Relaxed surfaces of Na7K2Sb3 (I4/mmm)

Miller indices refer to the conventional cell with roughly a = 5.4 Å, c = 22.7 Å. A slab's termination, or an adsorbate's site, needn't be the most stable one. Unless it was free, the lattice is the bulk crystal's, which may come from another functional.

A (103) slab (12 K, 42 Na and 18 Sb atoms), relaxed in r2SCAN with the first 30 atoms held:
72
Lattice="10.8246 0 0 -2.7062 13.9954 0 0 0 28.8224" pbc="T T F"
Na 2.706 4.577 12.207
Na 8.118 4.577 12.207
K 0 9.216 12.189
K 5.412 9.216 12.189
K 2.706 13.933 12.225
K 8.118 13.933 12.225
Na 2.706 1.509 13.344
Na 8.118 1.509 13.344
Na 0 6.075 13.274
Na 5.412 6.075 13.274
Na 2.706 10.79 13.309
Na 8.118 10.79 13.309
Sb 0 3.007 14.411
Sb 5.412 3.007 14.411
Sb 2.706 7.634 14.384
Sb 8.118 7.634 14.384
Sb 0 12.376 14.439
Sb 5.412 12.376 14.439
Na 2.706 4.505 15.478
Na 8.118 4.505 15.478
Na 0 9.22 15.513
Na 5.412 9.22 15.513
Na 2.706 13.935 15.549
Na 8.118 13.935 15.549
Na 2.706 1.437 16.616
Na 8.118 1.437 16.616
K 0 6.077 16.597
K 5.412 6.077 16.597
K 2.706 10.793 16.634
K 8.118 10.793 16.634
K 0.091 12.306 7.848
K -0.044 3.098 7.864
Na 2.74 7.722 8.477
Na 5.664 9.368 8.849
Na 5.63 0.32 8.876
Na -0.328 8.969 8.949
Na 3.026 4.383 9.034
Na 7.794 4.723 8.992
Na 7.866 13.786 9.059
Sb 2.629 10.691 9.838
Sb 2.646 1.38 9.862
Sb 0.14 6.029 9.916
Sb 5.285 6.237 10.045
Sb 8.192 10.826 10.01
Sb 8.189 1.659 10.056
Na 5.331 12.343 10.6
Na 8.086 7.628 10.837
Na 5.42 3.095 10.911
Na 0.016 12.342 11.101
Na 0.033 3.073 11.153
Na 2.689 7.618 11.296
Na 5.388 12.409 17.525
Na 5.399 2.944 17.674
Na 2.712 7.64 17.717
Na 0.023 2.945 17.964
Na -0.02 12.372 18.046
Na 8.177 7.675 18.074
Sb 8.035 4.469 18.73
Sb 0.097 9.108 18.838
Sb 8.018 13.764 18.788
Sb 2.814 13.973 18.923
Sb 2.777 4.548 18.959
Sb 5.335 9.352 18.974
Na 8.408 1.572 19.759
Na 5.744 6.326 19.8
Na 2.385 1.343 19.863
Na -0.242 5.841 19.888
Na 2.389 11.013 19.879
Na 8.4 10.589 19.98
Na 5.471 12.278 20.354
K 5.391 2.963 20.944
K 2.655 7.647 20.974

A (103) slab (12 K, 42 Na and 18 Sb atoms), relaxed in r2SCAN with the first 30 atoms held:
72
Lattice="10.8246 0 0 -2.7062 13.9954 0 0 0 28.786" pbc="T T F"
K 2.706 1.5 12.17
K 8.118 1.5 12.17
K 0 6.216 12.207
K 5.412 6.216 12.207
Na 2.706 10.856 12.189
Na 8.118 10.856 12.189
Na 0 3.073 13.291
Na 5.412 3.073 13.291
Na 2.706 7.788 13.326
Na 8.118 7.788 13.326
Na 0 12.354 13.255
Na 5.412 12.354 13.255
Sb 2.706 4.659 14.42
Sb 8.118 4.659 14.42
Sb 0 9.286 14.393
Sb 5.412 9.286 14.393
Sb 2.706 13.913 14.366
Sb 8.118 13.913 14.366
Na 2.706 1.503 15.495
Na 8.118 1.503 15.495
Na 0 6.218 15.531
Na 5.412 6.218 15.531
Na 2.706 10.784 15.46
Na 8.118 10.784 15.46
K 0 3.077 16.616
K 5.412 3.077 16.616
Na 2.706 7.716 16.597
Na 8.118 7.716 16.597
K 0 12.356 16.579
K 5.412 12.356 16.579
K 0.043 9.261 7.793
K 5.372 9.29 7.79
Na -0.008 0.091 8.435
Na 2.965 1.655 8.835
Na 7.861 1.69 8.833
Na -0.108 5.82 8.85
Na 5.491 5.901 8.892
Na 2.702 11.236 9.079
Na 8.124 10.87 9.185
Sb 8.129 7.807 9.841
Sb 2.704 7.938 9.849
Sb -0.002 2.901 9.939
Sb -0.107 12.422 9.883
Sb 5.52 12.419 9.89
Sb 5.406 3.086 10.119
Na 2.69 4.661 10.552
Na 8.124 4.612 10.708
Na 2.706 13.991 10.836
Na 0.007 9.356 11.084
Na 5.407 9.351 11.088
Na 8.122 13.91 11.28
Na 2.702 4.662 17.506
Na -0.007 9.216 17.702
Na 5.418 9.221 17.698
Na 8.119 4.581 17.95
Na 2.701 13.961 18.078
Na -2.69 13.911 18.234
Sb 8.125 1.491 18.667
Sb 2.708 1.676 18.847
Sb 0.107 6.15 18.903
Sb 5.305 6.153 18.896
Sb 8.121 10.634 18.937
Sb 2.695 10.765 18.945
Na 2.701 7.702 19.601
Na 8.123 7.337 19.707
Na 5.334 12.671 19.894
Na 0.108 12.752 19.936
Na -0.259 2.922 19.951
Na 5.67 2.887 19.953
Na 2.714 4.486 20.351
K -0.043 9.311 20.993
K 5.453 9.282 20.996

A (103) slab (6 K, 21 Na and 9 Sb atoms), relaxed in r2SCAN with the first 12 atoms held:
36
Lattice="5.4123 0 0 -2.7062 13.9954 0 0 0 27.7374" pbc="T T F"
Na 0 3.073 12.224
Na 0 12.354 12.189
Na 2.706 7.788 12.259
Sb 0 9.286 13.326
Sb 2.706 13.913 13.299
Sb 2.706 4.659 13.354
Na 2.706 1.503 14.428
Na 2.706 10.784 14.393
Na 0 6.218 14.464
K 0 3.077 15.549
Na 2.706 7.716 15.531
K 0 12.356 15.512
Na 2.706 1.5 7.613
Na 0 6.359 7.647
Na 2.706 10.768 7.639
Sb 0 3.093 8.912
Sb 2.706 7.816 9.005
Sb 0 12.372 8.981
Na 2.706 4.668 9.106
Na 2.706 13.952 9.277
Na 0 9.332 9.535
Na 2.706 10.959 10.792
K 2.706 1.531 10.983
K 0 6.156 11.017
Na 2.706 4.653 16.549
Na 0 9.201 16.672
Na 2.706 13.925 16.74
Sb 2.706 1.514 18.133
Sb 2.706 10.783 18.082
Sb 0 6.086 18.162
Na 2.706 7.696 18.642
Na 0 12.359 18.669
Na 0 2.971 18.776
Na 2.706 4.556 19.597
K 0 9.266 20.309
K 2.706 13.81 20.397

A (101) slab (8 K, 28 Na and 12 Sb atoms), relaxed in r2SCAN with the first 18 atoms held:
48
Lattice="10.8246 0 0 -2.7062 11.7169 0 0 0 26.092" pbc="T T F"
K 2.706 3.042 11.283
K 8.118 3.042 11.283
Na 0 4.921 11.729
Na 5.412 4.921 11.729
Sb 2.706 6.815 12.179
Sb 8.118 6.815 12.179
Na 0 8.678 12.621
Na 5.412 8.678 12.621
Na 2.706 10.467 13.046
Na 8.118 10.467 13.046
Na 2.706 0.539 13.471
Na 8.118 0.539 13.471
Sb 0 2.401 13.913
Sb 5.412 2.401 13.913
Na 2.706 4.296 14.362
Na 8.118 4.296 14.362
K 0 6.175 14.809
K 5.412 6.175 14.809
Na 2.694 4.047 7.76
Na 8.114 4.622 7.794
Na 0.88 0.667 8.19
Na 4.399 0.736 8.177
Na 8.092 1.484 8.325
Sb -0.101 3.487 8.743
Sb 5.498 3.5 8.746
K 0.092 7.074 9.4
K 5.31 7.081 9.396
Na 8.088 9.319 10.203
Na 2.733 9.391 10.214
Sb -0.011 10.956 10.357
Sb 5.424 10.95 10.464
Na -0.089 1.143 10.987
Na 5.505 1.14 10.971
Na 2.796 8.074 15.105
Na 8.025 8.077 15.121
Sb 5.4 9.983 15.628
Sb 0.011 9.978 15.735
Na 8.091 11.543 15.878
Na 2.737 11.615 15.889
K 2.615 2.143 16.692
K 8.221 2.136 16.696
Sb 2.807 5.73 17.349
Sb 8.033 5.717 17.346
Na 5.439 7.733 17.767
Na -1.693 8.481 17.915
Na 1.826 8.549 17.902
Na 5.417 4.595 18.298
Na 0.012 5.17 18.332

A (110) slab (6 K, 21 Na and 9 Sb atoms), relaxed in r2SCAN with the first 18 atoms held:
36
Lattice="7.6542 0 0 -3.8271 11.4001 0 0 0 27.0413" pbc="T T F"
Na 1.914 1.839 11.607
Na 5.741 1.839 11.607
Na -1.914 5.7 11.607
Na 1.914 5.7 11.607
Na -1.914 9.561 11.607
Na 1.914 9.561 11.607
Sb 0 0 13.521
Na 3.827 0 13.521
K 0 3.769 13.521
Sb 3.827 3.753 13.521
Sb 0 7.647 13.521
K 3.827 7.631 13.521
Na 1.914 1.839 15.434
Na 5.741 1.839 15.434
Na -1.914 5.7 15.434
Na 1.914 5.7 15.434
Na -1.914 9.561 15.434
Na 1.914 9.561 15.434
Na 1.727 1.837 8.122
Na -1.866 5.796 8.073
Na 5.974 1.399 8.376
Na -2.635 9.871 8.573
K 0.664 7.913 8.944
Sb 3.666 0.027 9.631
Sb -0.103 3.788 9.566
K 3.667 3.904 9.7
Sb 3.931 7.454 9.806
Sb -0.103 3.946 17.235
K 0.16 7.497 17.341
Sb 0.161 11.374 17.41
Sb 3.93 7.612 17.475
K 3.164 3.487 18.097
Na 6.462 1.529 18.469
Na -2.147 10.001 18.665
Na 2.1 9.563 18.919
Na 5.693 5.604 18.968
